Relaxed structures: amorphous Nd0.6Hf0.4O1.7 on 4H-SiC

The learned potential PET-MAD made the insulator by melting and quenching. DFT then relaxed each cell, the stacks only partly.

A periodic stack with two interfaces, and hydrogen caps where the channel is cut (C120H24Hf13Nd20O68Si120), relaxed in r2SCAN:
365
Lattice="9.2284 5.328 0 -9.2284 5.328 0 0 0 45.0998" pbc="T T T"
Si -1.543 2.715 0.021
Si 9.197 5.333 0.026
Si 1.517 7.982 -0.004
Si 6.147 5.295 0.053
C 1.518 4.439 0.549
C -0.02 1.792 0.597
C 3.049 1.772 0.57
C -4.665 4.442 0.578
C 4.603 4.422 0.618
C -1.56 4.461 0.643
C -3.09 7.087 0.581
C -0.012 7.106 0.626
C 3.066 7.092 0.62
C 6.138 7.106 0.578
C -1.554 9.757 0.646
C 1.518 9.771 0.589
Si -3.078 1.776 2.509
Si 0.001 1.782 2.5
Si 3.069 1.772 2.48
Si -7.69 4.442 2.495
Si -4.629 4.443 2.493
Si -1.54 4.446 2.519
Si 1.534 4.437 2.481
Si 4.611 4.433 2.517
Si -3.078 7.098 2.495
Si -0.002 7.103 2.51
Si 3.075 7.101 2.514
Si -1.539 9.763 2.527
C -1.538 0.888 3.142
C 1.538 0.888 3.142
C -6.152 3.552 3.142
C -3.076 3.552 3.142
C 0 3.552 3.142
C 3.076 3.552 3.142
C 6.152 3.552 3.142
C -4.614 6.216 3.142
C -1.538 6.216 3.142
C 1.538 6.216 3.142
C 4.614 6.216 3.142
C 0 8.88 3.142
Si -1.538 0.888 5.036
Si 1.538 0.888 5.036
Si -6.152 3.552 5.036
Si -3.076 3.552 5.036
Si 0 3.552 5.036
Si 3.076 3.552 5.036
Si 6.152 3.552 5.036
Si -4.614 6.216 5.036
Si -1.538 6.216 5.036
Si 1.538 6.216 5.036
Si 4.614 6.216 5.036
Si 0 8.88 5.036
C -3.076 1.776 5.666
C 0 1.776 5.666
C 3.076 1.776 5.666
C -7.69 4.44 5.666
C -4.614 4.44 5.666
C -1.538 4.44 5.666
C 1.538 4.44 5.666
C 4.614 4.44 5.666
C 7.69 4.44 5.666
C -3.076 7.104 5.666
C 0 7.104 5.666
C 3.076 7.104 5.666
Si -3.076 1.776 7.554
Si 0 1.776 7.554
Si 3.076 1.776 7.554
Si -7.69 4.44 7.554
Si -4.614 4.44 7.554
Si -1.538 4.44 7.554
Si 1.538 4.44 7.554
Si 4.614 4.44 7.554
Si 7.69 4.44 7.554
Si -3.076 7.104 7.554
Si 0 7.104 7.554
Si 3.076 7.104 7.554
C 0 0 8.178
C -4.614 2.664 8.178
C -1.538 2.664 8.178
C 1.538 2.664 8.178
C 4.614 2.664 8.178
C -6.152 5.328 8.178
C -3.076 5.328 8.178
C 0 5.328 8.178
C 3.076 5.328 8.178
C 6.152 5.328 8.178
C -1.538 7.992 8.178
C 1.538 7.992 8.178
Si 0 0 10.071
Si -4.614 2.664 10.071
Si -1.538 2.664 10.071
Si 1.538 2.664 10.071
Si 4.614 2.664 10.071
Si -6.152 5.328 10.071
Si -3.076 5.328 10.071
Si 0 5.328 10.071
Si 3.076 5.328 10.071
Si 6.152 5.328 10.071
Si -1.538 7.992 10.071
Si 1.538 7.992 10.071
C -3.076 1.776 10.702
C 0 1.776 10.702
C 3.076 1.776 10.702
C -7.69 4.44 10.702
C -4.614 4.44 10.702
C -1.538 4.44 10.702
C 1.538 4.44 10.702
C 4.614 4.44 10.702
C 7.69 4.44 10.702
C -3.076 7.104 10.702
C 0 7.104 10.702
C 3.076 7.104 10.702
H -3.076 1.776 11.772
H 0 1.776 11.772
H 3.076 1.776 11.772
H -7.69 4.44 11.772
H -4.614 4.44 11.772
H -1.538 4.44 11.772
H 1.538 4.44 11.772
H 4.614 4.44 11.772
H 7.69 4.44 11.772
H -3.076 7.104 11.772
H 0 7.104 11.772
H 3.076 7.104 11.772
H -3.076 1.776 15.632
H 0 1.776 15.632
H 3.076 1.776 15.632
H -7.69 4.44 15.632
H -4.614 4.44 15.632
H -1.538 4.44 15.632
H 1.538 4.44 15.632
H 4.614 4.44 15.632
H 7.69 4.44 15.632
H -3.076 7.104 15.632
H 0 7.104 15.632
H 3.076 7.104 15.632
C -3.076 1.776 16.702
C 0 1.776 16.702
C 3.076 1.776 16.702
C -7.69 4.44 16.702
C -4.614 4.44 16.702
C -1.538 4.44 16.702
C 1.538 4.44 16.702
C 4.614 4.44 16.702
C 7.69 4.44 16.702
C -3.076 7.104 16.702
C 0 7.104 16.702
C 3.076 7.104 16.702
Si 0 0 17.333
Si -4.614 2.664 17.333
Si -1.538 2.664 17.333
Si 1.538 2.664 17.333
Si 4.614 2.664 17.333
Si -6.152 5.328 17.333
Si -3.076 5.328 17.333
Si 0 5.328 17.333
Si 3.076 5.328 17.333
Si 6.152 5.328 17.333
Si -1.538 7.992 17.333
Si 1.538 7.992 17.333
C 0 0 19.227
C -4.614 2.664 19.227
C -1.538 2.664 19.227
C 1.538 2.664 19.227
C 4.614 2.664 19.227
C -6.152 5.328 19.227
C -3.076 5.328 19.227
C 0 5.328 19.227
C 3.076 5.328 19.227
C 6.152 5.328 19.227
C -1.538 7.992 19.227
C 1.538 7.992 19.227
Si -3.076 1.776 19.85
Si 0 1.776 19.85
Si 3.076 1.776 19.85
Si -7.69 4.44 19.85
Si -4.614 4.44 19.85
Si -1.538 4.44 19.85
Si 1.538 4.44 19.85
Si 4.614 4.44 19.85
Si 7.69 4.44 19.85
Si -3.076 7.104 19.85
Si 0 7.104 19.85
Si 3.076 7.104 19.85
C -3.076 1.776 21.738
C 0 1.776 21.738
C 3.076 1.776 21.738
C -7.69 4.44 21.738
C -4.614 4.44 21.738
C -1.538 4.44 21.738
C 1.538 4.44 21.738
C 4.614 4.44 21.738
C 7.69 4.44 21.738
C -3.076 7.104 21.738
C 0 7.104 21.738
C 3.076 7.104 21.738
Si -1.538 0.888 22.369
Si 1.538 0.888 22.369
Si -6.152 3.552 22.369
Si -3.076 3.552 22.369
Si 0 3.552 22.369
Si 3.076 3.552 22.369
Si 6.152 3.552 22.369
Si -4.614 6.216 22.369
Si -1.538 6.216 22.369
Si 1.538 6.216 22.369
Si 4.614 6.216 22.369
Si 0 8.88 22.369
C -1.538 0.888 24.262
C 1.538 0.888 24.262
C -6.152 3.552 24.262
C -3.076 3.552 24.262
C 0 3.552 24.262
C 3.076 3.552 24.262
C 6.152 3.552 24.262
C -4.614 6.216 24.262
C -1.538 6.216 24.262
C 1.538 6.216 24.262
C 4.614 6.216 24.262
C 0 8.88 24.262
Si -3.072 1.78 24.899
Si 0.003 1.781 24.913
Si -7.686 4.437 24.924
Si -4.621 4.437 24.891
Si -1.535 4.445 24.891
Si 1.543 4.432 24.9
Si 4.626 4.437 24.887
Si -6.151 7.099 24.909
Si -3.069 7.102 24.904
Si -0.001 7.111 24.903
Si 3.077 7.102 24.897
Si -1.531 9.761 24.925
C -3.054 1.799 26.787
C 0.016 1.798 26.816
C -4.628 4.425 26.78
C 1.571 4.423 26.797
C 4.668 4.428 26.759
C -1.522 4.467 26.779
C -6.134 7.091 26.829
C -3.06 7.085 26.81
C 0.01 7.117 26.797
C 3.087 7.089 26.782
C -1.511 9.755 26.848
C -7.676 4.435 26.858
Si -1.526 2.709 27.436
Si -3.094 5.294 27.383
Si 0.043 5.341 27.372
Si 3.144 5.303 27.383
Si 6.183 5.362 27.412
Si -4.581 7.993 27.404
Si 4.618 7.968 27.407
Si 0.014 0.033 27.47
Si 1.567 2.659 27.466
Si -6.134 5.312 27.462
Si -1.53 7.961 27.5
Si 1.557 7.96 27.456
O -4.648 2.704 29.045
O -3.224 5.155 29.036
O 3.271 5.235 28.985
O 0.133 5.415 29.011
O 6.218 5.453 29.037
O 0.074 0.174 29.102
O -1.488 2.879 29.058
O 1.556 7.878 29.107
O -4.574 7.963 29.059
O 1.677 2.57 29.155
O -6.072 5.323 29.196
O -1.619 7.843 29.18
Hf -4.535 4.098 30.405
Hf -5.954 7.18 30.387
Nd 6.253 3.945 30.493
Nd -1.571 5.66 30.476
Nd 1.876 5.89 30.457
Nd -0.217 2.083 30.639
Nd 1.122 9.523 30.691
O -4.494 6.058 31.321
O 3.847 3.531 31.516
O 0.232 4.346 31.475
O -0.97 9.985 31.624
O 1.797 1.222 31.686
O 3.252 8.771 31.672
O -3.073 3.703 31.822
O 0.911 7.473 32.091
O -1.744 6.447 32.784
O 3.665 6.162 33.245
Hf 4.08 4.117 33.347
O 6.006 4.7 33.255
Nd 5.87 7.136 33.447
Nd -3.745 5.529 33.497
Hf 2.424 8.004 33.463
Nd -0.913 8.585 33.494
Nd 0.008 4.936 33.643
O 1.264 9.65 33.859
O -0.546 2.467 33.973
Nd 1.489 1.291 34.311
O -5.011 3.409 34.394
O 2.324 3.825 34.359
O -4.601 7.67 34.501
O 1.273 6.781 34.7
O -2.377 4.585 35.161
O -2.873 1.871 35.657
O -1.383 8.178 35.74
Hf -1.076 2.82 35.971
O 0.121 4.446 35.995
Nd 2.231 5.428 36.252
O -6.228 6.103 36.34
O 0.18 1.317 36.455
Hf -4.872 7.652 36.527
Nd -4.247 3.495 36.592
Nd -1.283 6.183 36.919
Nd -1.29 9.828 37.309
O -3.67 6.321 37.411
O 3.775 7.001 37.466
O 2.708 3.122 37.571
O 5.396 3.82 37.589
O -1.898 3.49 37.869
O 0.996 9.846 38.009
O 0.925 5.946 38.085
Hf -7.386 6.296 38.08
O -1.259 7.897 38.649
O 6.877 6.169 38.706
Nd 4.763 5.607 38.973
O 0.492 1.957 39.311
Nd 1.131 7.994 39.39
Nd -3.371 7.525 39.523
Hf -1.484 2.438 39.589
Nd 1.489 4.223 39.559
O -6.234 6.051 39.803
O 3.656 3.736 40.432
O -0.436 3.892 40.731
O 1.712 6.134 40.823
O 3.087 8.497 40.823
O -2.704 5.918 40.935
O -2.963 3.228 40.985
O 0.246 9.398 41.02
O 6.246 3.861 41.102
O -1.401 1.023 41.338
O 4.664 6.173 41.346
Nd -4.836 4.856 41.586
Nd 1.153 1.01 41.757
Hf 4.509 4.197 42.153
Hf -1.554 4.769 42.156
Hf 2.803 7.063 42.154
Hf -1.285 9.555 42.163
Hf -2.992 1.761 42.353
O -6.276 5.364 43.316
O 1.461 2.57 43.351
O 4.585 2.697 43.426
O -3.161 5.162 43.435
O 3.217 5.324 43.423
O 6.174 5.254 43.447
O -0.201 5.388 43.437
O 4.568 7.946 43.399
O -1.663 2.882 43.454
O 9.096 5.338 43.485
O 1.603 7.887 43.477
O -1.489 8.078 43.457
Si 1.516 2.656 44.972
Si -6.205 5.341 44.977
Si -3.116 5.303 45.075
Si 3.071 5.314 45.094
Si -0.033 5.35 45.067
Si -4.634 7.963 45.069
Si -1.54 7.981 45.084
Si 4.573 8 45.091

A periodic stack with two interfaces, and hydrogen caps where the channel is cut (C120H24Hf13Nd20O68Si120), relaxed in r2SCAN:
365
Lattice="9.2284 5.328 0 -9.2284 5.328 0 0 0 45.3737" pbc="T T T"
Si 3.105 5.368 -0.003
Si 1.517 8.036 0.036
Si -4.587 2.663 0.451
C 0.006 1.785 0.58
C -4.587 4.449 0.646
C -1.501 4.435 0.574
C 1.561 4.449 0.571
C 4.599 4.421 0.637
C -7.704 4.462 0.627
C -6.154 7.074 0.559
C -3.062 7.083 0.58
C 0.005 7.122 0.634
C 6.177 7.077 0.608
C -1.54 9.752 0.578
C 3.067 7.135 0.672
Si -3.06 1.766 2.547
Si 0.006 1.782 2.473
Si 3.067 1.77 2.472
Si -1.523 4.441 2.475
Si 1.542 4.431 2.479
Si 4.611 4.426 2.504
Si -7.702 4.451 2.501
Si -3.066 7.102 2.478
Si -0.007 7.111 2.507
Si -1.538 9.757 2.477
Si -4.61 4.453 2.558
Si 3.066 7.106 2.575
C -1.538 0.888 3.142
C 1.538 0.888 3.142
C -6.152 3.552 3.142
C -3.076 3.552 3.142
C 0 3.552 3.142
C 3.076 3.552 3.142
C 6.152 3.552 3.142
C -4.614 6.216 3.142
C -1.538 6.216 3.142
C 1.538 6.216 3.142
C 4.614 6.216 3.142
C 0 8.88 3.142
Si -1.538 0.888 5.036
Si 1.538 0.888 5.036
Si -6.152 3.552 5.036
Si -3.076 3.552 5.036
Si 0 3.552 5.036
Si 3.076 3.552 5.036
Si 6.152 3.552 5.036
Si -4.614 6.216 5.036
Si -1.538 6.216 5.036
Si 1.538 6.216 5.036
Si 4.614 6.216 5.036
Si 0 8.88 5.036
C -3.076 1.776 5.666
C 0 1.776 5.666
C 3.076 1.776 5.666
C -7.69 4.44 5.666
C -4.614 4.44 5.666
C -1.538 4.44 5.666
C 1.538 4.44 5.666
C 4.614 4.44 5.666
C 7.69 4.44 5.666
C -3.076 7.104 5.666
C 0 7.104 5.666
C 3.076 7.104 5.666
Si -3.076 1.776 7.554
Si 0 1.776 7.554
Si 3.076 1.776 7.554
Si -7.69 4.44 7.554
Si -4.614 4.44 7.554
Si -1.538 4.44 7.554
Si 1.538 4.44 7.554
Si 4.614 4.44 7.554
Si 7.69 4.44 7.554
Si -3.076 7.104 7.554
Si 0 7.104 7.554
Si 3.076 7.104 7.554
C 0 0 8.178
C -4.614 2.664 8.178
C -1.538 2.664 8.178
C 1.538 2.664 8.178
C 4.614 2.664 8.178
C -6.152 5.328 8.178
C -3.076 5.328 8.178
C 0 5.328 8.178
C 3.076 5.328 8.178
C 6.152 5.328 8.178
C -1.538 7.992 8.178
C 1.538 7.992 8.178
Si 0 0 10.071
Si -4.614 2.664 10.071
Si -1.538 2.664 10.071
Si 1.538 2.664 10.071
Si 4.614 2.664 10.071
Si -6.152 5.328 10.071
Si -3.076 5.328 10.071
Si 0 5.328 10.071
Si 3.076 5.328 10.071
Si 6.152 5.328 10.071
Si -1.538 7.992 10.071
Si 1.538 7.992 10.071
C -3.076 1.776 10.702
C 0 1.776 10.702
C 3.076 1.776 10.702
C -7.69 4.44 10.702
C -4.614 4.44 10.702
C -1.538 4.44 10.702
C 1.538 4.44 10.702
C 4.614 4.44 10.702
C 7.69 4.44 10.702
C -3.076 7.104 10.702
C 0 7.104 10.702
C 3.076 7.104 10.702
H -3.076 1.776 11.772
H 0 1.776 11.772
H 3.076 1.776 11.772
H -7.69 4.44 11.772
H -4.614 4.44 11.772
H -1.538 4.44 11.772
H 1.538 4.44 11.772
H 4.614 4.44 11.772
H 7.69 4.44 11.772
H -3.076 7.104 11.772
H 0 7.104 11.772
H 3.076 7.104 11.772
H -3.076 1.776 15.632
H 0 1.776 15.632
H 3.076 1.776 15.632
H -7.69 4.44 15.632
H -4.614 4.44 15.632
H -1.538 4.44 15.632
H 1.538 4.44 15.632
H 4.614 4.44 15.632
H 7.69 4.44 15.632
H -3.076 7.104 15.632
H 0 7.104 15.632
H 3.076 7.104 15.632
C -3.076 1.776 16.702
C 0 1.776 16.702
C 3.076 1.776 16.702
C -7.69 4.44 16.702
C -4.614 4.44 16.702
C -1.538 4.44 16.702
C 1.538 4.44 16.702
C 4.614 4.44 16.702
C 7.69 4.44 16.702
C -3.076 7.104 16.702
C 0 7.104 16.702
C 3.076 7.104 16.702
Si 0 0 17.333
Si -4.614 2.664 17.333
Si -1.538 2.664 17.333
Si 1.538 2.664 17.333
Si 4.614 2.664 17.333
Si -6.152 5.328 17.333
Si -3.076 5.328 17.333
Si 0 5.328 17.333
Si 3.076 5.328 17.333
Si 6.152 5.328 17.333
Si -1.538 7.992 17.333
Si 1.538 7.992 17.333
C 0 0 19.227
C -4.614 2.664 19.227
C -1.538 2.664 19.227
C 1.538 2.664 19.227
C 4.614 2.664 19.227
C -6.152 5.328 19.227
C -3.076 5.328 19.227
C 0 5.328 19.227
C 3.076 5.328 19.227
C 6.152 5.328 19.227
C -1.538 7.992 19.227
C 1.538 7.992 19.227
Si -3.076 1.776 19.85
Si 0 1.776 19.85
Si 3.076 1.776 19.85
Si -7.69 4.44 19.85
Si -4.614 4.44 19.85
Si -1.538 4.44 19.85
Si 1.538 4.44 19.85
Si 4.614 4.44 19.85
Si 7.69 4.44 19.85
Si -3.076 7.104 19.85
Si 0 7.104 19.85
Si 3.076 7.104 19.85
C -3.076 1.776 21.738
C 0 1.776 21.738
C 3.076 1.776 21.738
C -7.69 4.44 21.738
C -4.614 4.44 21.738
C -1.538 4.44 21.738
C 1.538 4.44 21.738
C 4.614 4.44 21.738
C 7.69 4.44 21.738
C -3.076 7.104 21.738
C 0 7.104 21.738
C 3.076 7.104 21.738
Si -1.538 0.888 22.369
Si 1.538 0.888 22.369
Si -6.152 3.552 22.369
Si -3.076 3.552 22.369
Si 0 3.552 22.369
Si 3.076 3.552 22.369
Si 6.152 3.552 22.369
Si -4.614 6.216 22.369
Si -1.538 6.216 22.369
Si 1.538 6.216 22.369
Si 4.614 6.216 22.369
Si 0 8.88 22.369
C -1.538 0.888 24.262
C 1.538 0.888 24.262
C -6.152 3.552 24.262
C -3.076 3.552 24.262
C 0 3.552 24.262
C 3.076 3.552 24.262
C 6.152 3.552 24.262
C -4.614 6.216 24.262
C -1.538 6.216 24.262
C 1.538 6.216 24.262
C 4.614 6.216 24.262
C 0 8.88 24.262
Si -3.077 1.776 24.895
Si 0 1.778 24.908
Si -7.694 4.443 24.904
Si -4.618 4.431 24.889
Si -1.54 4.44 24.894
Si 1.537 4.437 24.905
Si 4.614 4.446 24.885
Si -6.148 7.1 24.889
Si -3.075 7.104 24.888
Si -0.006 7.097 24.9
Si 3.071 7.106 24.903
Si -1.533 9.764 24.905
C -0.005 1.79 26.822
C -4.628 4.41 26.764
C -1.554 4.441 26.776
C 1.536 4.424 26.825
C -7.706 4.454 26.797
C 4.612 4.461 26.787
C -6.132 7.095 26.777
C -3.083 7.108 26.772
C -0.02 7.081 26.793
C 3.049 7.107 26.807
C 6.147 7.099 26.795
C -1.528 9.758 26.824
Si 1.565 2.621 27.422
Si -1.557 2.687 27.431
Si 4.63 2.68 27.371
Si -6.143 5.303 27.4
Si -3.111 5.321 27.39
Si -0.033 5.309 27.421
Si 3.068 5.34 27.409
Si 6.162 5.329 27.383
Si -1.547 7.953 27.432
Si 1.489 8.004 27.432
Si 4.594 7.979 27.424
Si 0.009 0.026 27.458
O 4.634 2.818 29.032
O -6.092 5.345 29.027
O -3.191 5.36 28.981
O 1.369 8.046 29.034
O -0.081 0.086 29.119
O 1.699 2.567 29.082
O -1.675 2.723 29.067
O -0.026 5.201 29.083
O 3.074 5.292 29.102
O 6.182 5.294 29.09
O 4.592 7.859 29.074
O -1.562 7.964 29.097
Hf 1.444 4.356 30.192
Hf -1.334 9.601 30.221
Hf -5.662 6.804 30.298
Hf -3.061 2.146 30.39
Hf 4.718 4.482 30.456
Nd 2.682 7.657 30.729
Nd -2.104 5.534 30.856
O 3.192 3.437 31.162
O 7.571 6.235 31.319
O 4.633 6.301 31.347
Hf 0.368 1.272 31.541
O 0.361 3.259 31.506
O -3.351 3.642 31.547
O 6.309 3.898 31.496
O -4.174 6.388 31.498
O 1.529 5.802 31.552
O -6.943 6.079 31.671
O -0.088 9.598 31.792
O 2.829 8.355 32.969
O -1.326 5.248 33.12
Nd -5.07 5.062 33.25
Hf 7.885 4.752 33.42
O 0.005 1.242 33.481
Nd 0.979 4.5 33.541
Nd 4.447 6.825 33.846
O -1.818 8.214 34.025
O 3.244 4.831 34.177
O 6.257 5.417 34.315
Nd 4.98 3.357 34.599
O -4.016 3.531 34.609
Hf -1.702 6.304 34.67
O -3.787 6.412 34.673
Nd 1.5 8.362 34.858
O -6.77 5.293 34.96
O 0.371 6.275 35.032
O -0.324 10.049 35.162
Hf 0.967 1.117 35.4
O 1.478 3.044 35.385
O 3.12 7.169 35.78
Hf -3.563 3.989 36.448
O -1.999 5.242 36.452
O 4.899 4.289 36.636
Nd 2.587 5.121 36.606
Nd 7.098 5.457 36.827
O -2.927 2.297 37.141
O 0.244 0.904 37.299
O -1.749 8.44 37.842
O -4.776 4.321 37.945
O 0.776 4.661 38.329
O 3.427 2.089 38.514
Nd -1.236 6.244 38.456
O 0.78 7.388 38.736
O 3.414 5.764 38.836
Nd 5.388 3.393 38.928
Nd 1.225 2.369 39.034
O 6.759 5.535 39.091
Nd 0.095 9.504 39.134
Nd 5.053 7.34 39.29
Hf -5.262 5.621 39.53
O -3.282 6.432 39.578
O -7.297 5.416 39.768
Hf 1.661 5.839 39.818
O -4.849 3.904 40.698
O 1.86 4.081 40.867
O -0.11 1.775 40.958
O -0.465 5.961 40.985
O 5.87 3.648 41.196
O -5.466 6.777 41.284
O -0.203 9.087 41.331
O 5.064 6.481 41.421
O 2.038 7.112 41.37
Nd 7.281 5.491 41.926
Nd -3.308 6.765 42.085
Nd -0.172 3.764 42.242
Nd 3.883 4.223 42.226
Nd -7.519 5.967 42.179
Hf 0.21 7.388 42.384
Nd 3.795 8.003 42.565
O 1.536 2.696 43.607
O -1.444 7.852 43.633
O -0.036 0.04 43.672
O -1.579 2.589 43.653
O -6.076 4.999 43.724
O -3.086 5.166 43.693
O 6.013 5.243 43.744
O 0.113 5.556 43.701
O -4.587 7.969 43.718
O 3.195 5.683 43.787
O 1.566 8.034 43.775
Si -0.019 0.013 45.293
Si -1.521 2.658 45.274
Si 1.546 2.664 45.272
Si -6.15 5.272 45.325
Si -3.034 5.297 45.296
Si 6.125 5.27 45.338
Si 0.037 5.376 45.336
Si -4.607 7.968 45.34
Si -1.531 7.973 45.29
